Relaxed structures from a DFT study of the etch step *In + *OH + HBr(g) → *In-Br + H2O(g) (HBr turning OH into H2O, with its Br going to In; once the site has reacted with 1 HBr) on bare amorphous InGaZnO4

They can include metastable forms and reference structures, such as a clean host or a free molecule. Learned potentials proposed many of the starting structures, and made any amorphous part.

A slab (BrGa12H7In12O51Zn12), relaxed in r2SCAN+rVV10 with the first 49 atoms held:
95
Lattice="10.829 0 0 0.3179 10.7511 0 0 0 25" pbc="T T F"
H 6.159 1.301 6.038
H 9.985 6.903 6
O 6.706 1.677 6.732
H 1.831 8.44 6.737
O 10.09 6.826 6.95
O 8.868 9.608 7.05
H 6.772 5.285 7.134
O 2.513 8.651 7.381
H 3.297 10.146 7.561
Zn 3.717 7.121 7.902
Zn 6.086 3.032 8.03
O 6.423 4.947 7.963
O 2.601 5.678 8.016
In 7.698 0.346 8.124
Zn 0.766 6.134 8.088
Ga 9.493 8.29 8.071
O 3.888 10.652 8.162
O 5.386 7.717 8.442
O 4.489 2.702 9.114
O 0.259 7.92 9.051
O 1.716 3.176 9.243
Zn 1.709 9.127 9.236
Ga 4.83 9.322 9.173
O 7.258 2.042 9.269
In 2.622 1.39 9.402
H 9.552 5.044 9.396
O 10.501 5.272 9.447
O 6.345 10.305 9.376
O 8.415 7.617 9.45
In 3.377 4.463 9.578
In 6.727 6.307 9.645
O 9.246 10.389 9.787
O 0.994 0.127 9.881
O 3.435 8.629 10.243
In 5.629 1.426 10.6
O 8.09 4.944 10.619
O 4.987 5.459 10.582
Ga 10.218 0.599 10.681
O 9.913 2.411 10.734
Zn 8.079 2.971 10.749
In 10.23 7.105 10.838
In 7.68 9.351 10.783
In 0.573 3.853 10.89
O 3.678 0.929 11.12
O 2.184 5.177 11.183
Zn 4.381 7.154 11.381
O 6.287 7.765 11.385
O 6.467 2.804 11.964
Zn 2.419 8.977 11.968
O 6.578 0.073 12.002
O 0.617 8.407 11.991
O 10.42 5.526 12.203
O 8.84 8.303 12.173
O 1.524 2.444 12.268
Zn 5.7 4.553 12.285
Ga 8.685 5.004 12.413
O 9.995 0.29 12.54
Ga 2.91 1.244 12.841
O 3.259 7.285 12.93
Ga 7.149 7.52 13.114
Ga 10.226 9.245 13.088
In 2.423 5.355 13.222
O 7.153 5.666 13.168
O 8.995 3.399 13.278
O 2.989 10.187 13.293
In 10.701 2.104 13.524
O 4.299 4.553 13.624
In 6.419 1.174 13.672
O 4.382 1.669 13.915
O 5.891 8.439 14.255
Zn 3.984 8.51 14.302
O 8.442 7.786 14.529
O 1.55 1.463 14.664
O 1.211 4.485 14.696
Ga 4.683 3.266 14.881
O 10.742 9.571 14.868
O 6.553 2.876 14.98
Ga 8.291 3.372 15.015
Zn 1.945 10.366 15.035
O 7.65 10.657 15.184
O 9.555 2.052 15.412
Zn 9.205 0.201 15.484
Ga 7.185 8.912 15.51
O 2.623 8.684 15.652
O 8.922 4.924 15.824
Zn 0.931 8.052 15.838
Ga 10.816 5.02 15.909
Ga 8.694 6.81 16.085
In 1.967 2.617 16.323
O 3.802 3.353 16.425
O 10.569 6.781 16.396
O 7.57 7.906 16.989
O 0.559 3.91 17.294
Br 1.102 0.572 17.729
H 10.702 3.4 17.741

A slab (BrGa12H7In12O51Zn12), relaxed in r2SCAN+rVV10 with the first 49 atoms held:
95
Lattice="10.829 0 0 0.3179 10.7511 0 0 0 25" pbc="T T F"
H 6.159 1.301 6.038
H 9.985 6.903 6
O 6.706 1.677 6.732
H 1.831 8.44 6.737
O 10.09 6.826 6.95
O 8.868 9.608 7.05
H 6.772 5.285 7.134
O 2.513 8.651 7.381
H 3.297 10.146 7.561
Zn 3.717 7.121 7.902
Zn 6.086 3.032 8.03
O 6.423 4.947 7.963
O 2.601 5.678 8.016
In 7.698 0.346 8.124
Zn 0.766 6.134 8.088
Ga 9.493 8.29 8.071
O 3.888 10.652 8.162
O 5.386 7.717 8.442
O 4.489 2.702 9.114
O 0.259 7.92 9.051
O 1.716 3.176 9.243
Zn 1.709 9.127 9.236
Ga 4.83 9.322 9.173
O 7.258 2.042 9.269
In 2.622 1.39 9.402
H 9.552 5.044 9.396
O 10.501 5.272 9.447
O 6.345 10.305 9.376
O 8.415 7.617 9.45
In 3.377 4.463 9.578
In 6.727 6.307 9.645
O 9.246 10.389 9.787
O 0.994 0.127 9.881
O 3.435 8.629 10.243
In 5.629 1.426 10.6
O 8.09 4.944 10.619
O 4.987 5.459 10.582
Ga 10.218 0.599 10.681
O 9.913 2.411 10.734
Zn 8.079 2.971 10.749
In 10.23 7.105 10.838
In 7.68 9.351 10.783
In 0.573 3.853 10.89
O 3.678 0.929 11.12
O 2.184 5.177 11.183
Zn 4.381 7.154 11.381
O 6.287 7.765 11.385
O 6.467 2.804 11.964
Zn 2.419 8.977 11.968
O 6.567 0.068 12.004
O 0.621 8.401 11.987
Zn 5.711 4.572 12.249
O 10.425 5.52 12.193
O 8.843 8.302 12.173
O 1.512 2.426 12.296
Ga 8.695 4.991 12.424
O 9.984 0.287 12.534
Ga 2.898 1.237 12.818
O 3.238 7.29 12.905
Ga 7.151 7.515 13.112
Ga 10.239 9.245 13.084
In 2.339 5.396 13.228
O 7.153 5.659 13.161
O 8.99 3.385 13.286
O 2.958 10.209 13.305
In 10.694 2.083 13.561
O 4.274 4.608 13.589
In 6.418 1.147 13.683
O 4.366 1.68 13.906
O 5.853 8.4 14.24
Zn 3.959 8.459 14.31
O 8.413 7.796 14.537
Ga 4.735 3.299 14.733
O 1.195 4.546 14.715
O 1.493 1.481 14.776
O 10.726 9.576 14.869
O 6.549 2.867 14.995
Ga 8.314 3.368 15.04
Zn 2.058 10.395 15.126
O 7.541 10.62 15.22
Zn 9.102 0.127 15.413
O 9.486 1.963 15.387
Ga 7.115 8.856 15.531
O 2.584 8.627 15.619
O 8.924 4.912 15.828
Zn 0.876 8.028 15.781
Ga 10.859 4.998 16.097
Ga 8.672 6.772 16.077
In 1.789 2.657 16.44
O 3.839 3.418 16.354
O 10.524 6.799 16.424
O 7.492 7.821 16.981
H 4.35 3.031 17.076
O 0.588 3.914 17.391
Br 2.405 0.522 17.737

A slab (Br2Ga12H8In12O51Zn12), relaxed in r2SCAN+rVV10 with the first 49 atoms held:
97
Lattice="10.829 0 0 0.3179 10.7511 0 0 0 27.5" pbc="T T F"
H 6.159 1.301 6.038
H 9.985 6.903 6
O 6.706 1.677 6.732
H 1.831 8.44 6.737
O 10.09 6.826 6.95
O 8.868 9.608 7.05
H 6.772 5.285 7.134
O 2.513 8.651 7.381
H 3.297 10.146 7.561
Zn 3.717 7.121 7.902
Zn 6.086 3.032 8.03
O 6.423 4.947 7.963
O 2.601 5.678 8.016
In 7.698 0.346 8.124
Zn 0.766 6.134 8.088
Ga 9.493 8.29 8.071
O 3.888 10.652 8.162
O 5.386 7.717 8.442
O 4.489 2.702 9.114
O 0.259 7.92 9.051
O 1.716 3.176 9.243
Zn 1.709 9.127 9.236
Ga 4.83 9.322 9.173
O 7.258 2.042 9.269
In 2.622 1.39 9.402
H 9.552 5.044 9.396
O 10.501 5.272 9.447
O 6.345 10.305 9.376
O 8.415 7.617 9.45
In 3.377 4.463 9.578
In 6.727 6.307 9.645
O 9.246 10.389 9.787
O 0.994 0.127 9.881
O 3.435 8.629 10.243
In 5.629 1.426 10.6
O 8.09 4.944 10.619
O 4.987 5.459 10.582
Ga 10.218 0.599 10.681
O 9.913 2.411 10.734
Zn 8.079 2.971 10.749
In 10.23 7.105 10.838
In 7.68 9.351 10.783
In 0.573 3.853 10.89
O 3.678 0.929 11.12
O 2.184 5.177 11.183
Zn 4.381 7.154 11.381
O 6.287 7.765 11.385
O 6.467 2.804 11.964
Zn 2.419 8.977 11.968
O 6.54 0.06 12.012
O 0.606 8.428 11.956
O 10.432 5.521 12.206
O 8.826 8.282 12.177
Zn 5.715 4.559 12.256
O 1.487 2.462 12.411
Ga 8.694 5 12.419
O 9.949 0.284 12.507
Ga 2.914 1.27 12.791
O 3.247 7.324 12.93
Ga 7.116 7.519 13.13
Ga 10.203 9.24 13.076
In 2.397 5.409 13.214
O 7.153 5.662 13.161
O 9.009 3.393 13.288
O 2.882 10.264 13.271
In 10.616 1.991 13.6
O 4.282 4.592 13.559
In 6.372 1.133 13.706
O 4.322 1.706 13.932
O 5.799 8.414 14.264
Zn 3.894 8.427 14.435
O 8.368 7.817 14.556
Ga 4.71 3.341 14.826
O 1.282 4.634 14.798
O 10.688 9.619 14.805
O 6.522 2.877 14.945
O 1.313 1.447 14.963
Ga 8.248 3.384 15.001
Zn 1.869 10.343 14.953
O 7.562 10.649 15.232
O 9.42 2.026 15.475
Ga 7.083 8.908 15.53
O 8.857 4.967 15.747
O 2.504 8.715 15.712
Zn 9.112 0.138 15.767
Ga 10.742 5.082 15.915
Ga 8.611 6.829 16.117
Zn 0.709 8.312 16.142
In 2.023 2.91 16.171
O 3.877 3.537 16.391
O 10.475 6.796 16.479
H 10.412 2.977 16.894
O 7.418 7.866 16.996
O 0.259 3.658 17.108
Br 10.436 10.008 17.871
H 1.054 0.322 18.077
Br 2.38 1.01 18.25

A slab (BrGa12H7In12O51Zn12), relaxed in r2SCAN+rVV10 with the first 49 atoms held:
95
Lattice="10.829 0 0 0.3179 10.7511 0 0 0 27.5" pbc="T T F"
H 6.159 1.301 6.038
H 9.985 6.903 6
O 6.706 1.677 6.732
H 1.831 8.44 6.737
O 10.09 6.826 6.95
O 8.868 9.608 7.05
H 6.772 5.285 7.134
O 2.513 8.651 7.381
H 3.297 10.146 7.561
Zn 3.717 7.121 7.902
Zn 6.086 3.032 8.03
O 6.423 4.947 7.963
O 2.601 5.678 8.016
In 7.698 0.346 8.124
Zn 0.766 6.134 8.088
Ga 9.493 8.29 8.071
O 3.888 10.652 8.162
O 5.386 7.717 8.442
O 4.489 2.702 9.114
O 0.259 7.92 9.051
O 1.716 3.176 9.243
Zn 1.709 9.127 9.236
Ga 4.83 9.322 9.173
O 7.258 2.042 9.269
In 2.622 1.39 9.402
H 9.552 5.044 9.396
O 10.501 5.272 9.447
O 6.345 10.305 9.376
O 8.415 7.617 9.45
In 3.377 4.463 9.578
In 6.727 6.307 9.645
O 9.246 10.389 9.787
O 0.994 0.127 9.881
O 3.435 8.629 10.243
In 5.629 1.426 10.6
O 8.09 4.944 10.619
O 4.987 5.459 10.582
Ga 10.218 0.599 10.681
O 9.913 2.411 10.734
Zn 8.079 2.971 10.749
In 10.23 7.105 10.838
In 7.68 9.351 10.783
In 0.573 3.853 10.89
O 3.678 0.929 11.12
O 2.184 5.177 11.183
Zn 4.381 7.154 11.381
O 6.287 7.765 11.385
O 6.467 2.804 11.964
Zn 2.419 8.977 11.968
O 6.539 0.06 12.009
O 0.607 8.42 11.961
O 10.433 5.518 12.203
O 8.824 8.276 12.175
Zn 5.708 4.557 12.265
O 1.481 2.468 12.443
Ga 8.693 5 12.419
O 9.941 0.271 12.499
Ga 2.915 1.267 12.789
O 3.258 7.336 12.931
Ga 7.114 7.521 13.134
Ga 10.199 9.226 13.086
In 2.399 5.441 13.203
O 7.15 5.662 13.161
O 9.01 3.396 13.288
O 2.862 10.273 13.269
In 10.595 1.959 13.604
O 4.272 4.591 13.583
In 6.388 1.129 13.706
O 4.331 1.705 13.921
O 5.795 8.423 14.26
Zn 3.892 8.424 14.46
O 8.366 7.823 14.559
Ga 4.729 3.325 14.829
O 1.272 4.701 14.797
O 10.682 9.627 14.802
O 6.533 2.88 14.945
Zn 1.839 10.317 14.945
O 1.302 1.433 14.997
Ga 8.258 3.393 15.005
O 7.568 10.657 15.236
O 9.419 2.029 15.47
Ga 7.078 8.92 15.529
O 2.492 8.696 15.71
Zn 9.115 0.137 15.826
O 8.856 4.978 15.758
Ga 10.73 5.117 15.942
In 2.012 3.01 16.013
Ga 8.605 6.85 16.132
Zn 0.686 8.387 16.254
O 3.881 3.451 16.406
O 10.464 6.821 16.505
H 10.455 2.971 16.896
O 7.385 7.866 16.991
O 0.3 3.658 17.092
Br 10.515 10.071 17.852

A slab (Br2Ga12H6In12O50Zn12), relaxed in r2SCAN+rVV10 with the first 49 atoms held:
94
Lattice="10.829 0 0 0.3179 10.7511 0 0 0 27.5" pbc="T T F"
H 6.159 1.301 6.038
H 9.985 6.903 6
O 6.706 1.677 6.732
H 1.831 8.44 6.737
O 10.09 6.826 6.95
O 8.868 9.608 7.05
H 6.772 5.285 7.134
O 2.513 8.651 7.381
H 3.297 10.146 7.561
Zn 3.717 7.121 7.902
Zn 6.086 3.032 8.03
O 6.423 4.947 7.963
O 2.601 5.678 8.016
In 7.698 0.346 8.124
Zn 0.766 6.134 8.088
Ga 9.493 8.29 8.071
O 3.888 10.652 8.162
O 5.386 7.717 8.442
O 4.489 2.702 9.114
O 0.259 7.92 9.051
O 1.716 3.176 9.243
Zn 1.709 9.127 9.236
Ga 4.83 9.322 9.173
O 7.258 2.042 9.269
In 2.622 1.39 9.402
H 9.552 5.044 9.396
O 10.501 5.272 9.447
O 6.345 10.305 9.376
O 8.415 7.617 9.45
In 3.377 4.463 9.578
In 6.727 6.307 9.645
O 9.246 10.389 9.787
O 0.994 0.127 9.881
O 3.435 8.629 10.243
In 5.629 1.426 10.6
O 8.09 4.944 10.619
O 4.987 5.459 10.582
Ga 10.218 0.599 10.681
O 9.913 2.411 10.734
Zn 8.079 2.971 10.749
In 10.23 7.105 10.838
In 7.68 9.351 10.783
In 0.573 3.853 10.89
O 3.678 0.929 11.12
O 2.184 5.177 11.183
Zn 4.381 7.154 11.381
O 6.287 7.765 11.385
O 6.467 2.804 11.964
Zn 2.419 8.977 11.968
O 6.559 0.067 12.007
O 0.614 8.421 11.973
O 10.42 5.528 12.195
O 8.839 8.311 12.182
O 1.532 2.459 12.347
Zn 5.698 4.557 12.274
Ga 8.689 4.996 12.418
O 10.014 0.318 12.549
Ga 2.915 1.245 12.814
O 3.228 7.278 12.905
Ga 7.142 7.514 13.113
Ga 10.233 9.272 13.066
In 2.375 5.352 13.227
O 7.15 5.661 13.162
O 9.001 3.399 13.289
O 2.935 10.22 13.293
In 10.724 2.137 13.621
O 4.275 4.577 13.592
In 6.37 1.168 13.678
O 4.335 1.685 13.938
O 5.845 8.403 14.243
Zn 3.956 8.434 14.314
O 8.394 7.786 14.545
O 1.102 4.489 14.647
O 1.45 1.446 14.871
Ga 4.666 3.311 14.857
O 10.701 9.573 14.865
O 6.52 2.881 14.956
Ga 8.261 3.359 15.015
Zn 1.952 10.336 15.043
O 7.544 10.632 15.198
Zn 9.099 0.164 15.407
O 9.47 2.002 15.416
Ga 7.111 8.879 15.524
O 2.557 8.604 15.59
O 8.893 4.911 15.809
Zn 0.849 8.029 15.789
Ga 10.789 5.018 15.917
Ga 8.631 6.782 16.089
O 3.823 3.468 16.413
O 10.503 6.778 16.404
In 2.174 2.389 16.541
O 7.483 7.855 16.992
Br 2.035 0.262 17.914
Br 0.489 3.876 17.95

A slab (Br2Ga12H6In12O50Zn12), relaxed in r2SCAN+rVV10 with the first 49 atoms held:
94
Lattice="10.829 0 0 0.3179 10.7511 0 0 0 27.5" pbc="T T F"
H 6.16 1.3 6.04
H 9.98 6.9 6
O 6.71 1.68 6.73
H 1.83 8.44 6.74
O 10.09 6.83 6.95
O 8.87 9.61 7.05
H 6.77 5.29 7.13
O 2.51 8.65 7.38
H 3.3 10.15 7.56
Zn 3.72 7.12 7.9
Zn 6.09 3.03 8.03
O 6.42 4.95 7.96
O 2.6 5.68 8.02
In 7.7 0.35 8.12
Zn 0.77 6.13 8.09
Ga 9.49 8.29 8.07
O 3.89 10.65 8.16
O 5.39 7.72 8.44
O 0.26 7.92 9.05
O 4.49 2.7 9.11
O 1.72 3.18 9.24
Zn 1.71 9.13 9.24
Ga 4.83 9.32 9.17
O 7.26 2.04 9.27
In 2.62 1.39 9.4
H 9.55 5.04 9.4
O 10.5 5.27 9.45
O 8.42 7.62 9.45
O 6.35 10.31 9.38
In 3.38 4.46 9.58
In 6.73 6.31 9.65
O 9.25 10.39 9.79
O 0.99 0.13 9.88
O 3.44 8.63 10.24
In 5.63 1.43 10.6
O 8.09 4.94 10.62
O 4.99 5.46 10.58
Ga 10.22 0.6 10.68
O 9.91 2.41 10.73
Zn 8.08 2.97 10.75
In 10.23 7.1 10.84
In 7.68 9.35 10.78
In 0.57 3.85 10.89
O 3.68 0.93 11.12
O 2.18 5.18 11.18
Zn 4.38 7.15 11.38
O 6.29 7.77 11.38
O 6.47 2.8 11.96
Zn 2.42 8.98 11.97
O 6.559 0.065 12.009
O 0.616 8.419 11.973
O 10.419 5.525 12.197
O 8.84 8.311 12.182
O 1.533 2.459 12.347
Zn 5.702 4.553 12.272
Ga 8.688 4.993 12.42
O 10.021 0.319 12.55
Ga 2.917 1.246 12.812
O 3.229 7.278 12.904
Ga 7.144 7.516 13.111
Ga 10.236 9.273 13.063
In 2.374 5.351 13.224
O 7.149 5.662 13.159
O 9.001 3.396 13.289
O 2.938 10.221 13.294
In 10.727 2.138 13.625
O 4.274 4.575 13.585
In 6.369 1.161 13.68
O 4.334 1.683 13.939
O 5.846 8.404 14.241
Zn 3.957 8.433 14.314
O 8.394 7.783 14.546
O 1.099 4.485 14.64
O 1.451 1.444 14.875
Ga 4.667 3.312 14.853
O 10.702 9.571 14.864
O 6.519 2.878 14.954
Ga 8.261 3.354 15.014
Zn 1.949 10.333 15.04
O 7.544 10.628 15.202
Zn 9.099 0.161 15.407
O 9.47 1.999 15.417
Ga 7.112 8.874 15.526
O 2.556 8.601 15.588
O 8.893 4.906 15.808
Zn 0.849 8.024 15.787
Ga 10.79 5.012 15.915
Ga 8.63 6.776 16.088
O 3.822 3.477 16.407
O 10.503 6.773 16.401
In 2.182 2.384 16.543
O 7.482 7.848 16.992
Br 2.05 0.259 17.917
Br 0.492 3.87 17.947

A slab (Br2Ga12H6In12O50Zn12), relaxed in r2SCAN+rVV10 with the first 49 atoms held:
94
Lattice="10.829 0 0 0.3179 10.7511 0 0 0 27.5" pbc="T T F"
H 6.159 1.301 6.038
H 9.985 6.903 6
O 6.706 1.677 6.732
H 1.831 8.44 6.737
O 10.09 6.826 6.95
O 8.868 9.608 7.05
H 6.772 5.285 7.134
O 2.513 8.651 7.381
H 3.297 10.146 7.561
Zn 3.717 7.121 7.902
Zn 6.086 3.032 8.03
O 6.423 4.947 7.963
O 2.601 5.678 8.016
In 7.698 0.346 8.124
Zn 0.766 6.134 8.088
Ga 9.493 8.29 8.071
O 3.888 10.652 8.162
O 5.386 7.717 8.442
O 4.489 2.702 9.114
O 0.259 7.92 9.051
O 1.716 3.176 9.243
Zn 1.709 9.127 9.236
Ga 4.83 9.322 9.173
O 7.258 2.042 9.269
In 2.622 1.39 9.402
H 9.552 5.044 9.396
O 10.501 5.272 9.447
O 6.345 10.305 9.376
O 8.415 7.617 9.45
In 3.377 4.463 9.578
In 6.727 6.307 9.645
O 9.246 10.389 9.787
O 0.994 0.127 9.881
O 3.435 8.629 10.243
In 5.629 1.426 10.6
O 8.09 4.944 10.619
O 4.987 5.459 10.582
Ga 10.218 0.599 10.681
O 9.913 2.411 10.734
Zn 8.079 2.971 10.749
In 10.23 7.105 10.838
In 7.68 9.351 10.783
In 0.573 3.853 10.89
O 3.678 0.929 11.12
O 2.184 5.177 11.183
Zn 4.381 7.154 11.381
O 6.287 7.765 11.385
O 6.467 2.804 11.964
Zn 2.419 8.977 11.968
O 6.547 0.062 12.011
O 0.609 8.423 11.953
O 10.444 5.528 12.21
O 8.826 8.275 12.176
Zn 5.71 4.556 12.263
Ga 8.696 5.013 12.417
O 9.954 0.27 12.493
O 1.498 2.485 12.453
Ga 2.927 1.269 12.793
O 3.239 7.313 12.932
Ga 7.103 7.523 13.133
Ga 10.204 9.23 13.079
In 2.382 5.406 13.211
O 7.147 5.665 13.16
O 9.025 3.417 13.272
O 2.859 10.275 13.266
In 10.605 1.962 13.596
O 4.263 4.582 13.577
In 6.406 1.123 13.716
O 4.345 1.699 13.924
O 5.773 8.411 14.255
Zn 3.874 8.401 14.461
O 8.342 7.828 14.558
Ga 4.754 3.324 14.82
O 1.244 4.625 14.845
O 10.681 9.631 14.797
O 6.556 2.888 14.933
Zn 1.837 10.313 14.937
O 1.322 1.432 15.001
Ga 8.293 3.38 14.997
O 7.537 10.642 15.261
O 9.402 1.968 15.374
Ga 7.044 8.906 15.537
O 2.487 8.695 15.718
Zn 9.097 0.122 15.824
O 8.891 4.962 15.773
Ga 10.748 5.169 15.969
In 2.056 2.956 16.051
Ga 8.581 6.842 16.116
Zn 0.678 8.429 16.272
O 3.92 3.452 16.4
O 10.438 6.875 16.469
O 7.344 7.83 16.986
Br 0.452 3.805 17.925
Br 10.488 10.073 17.863
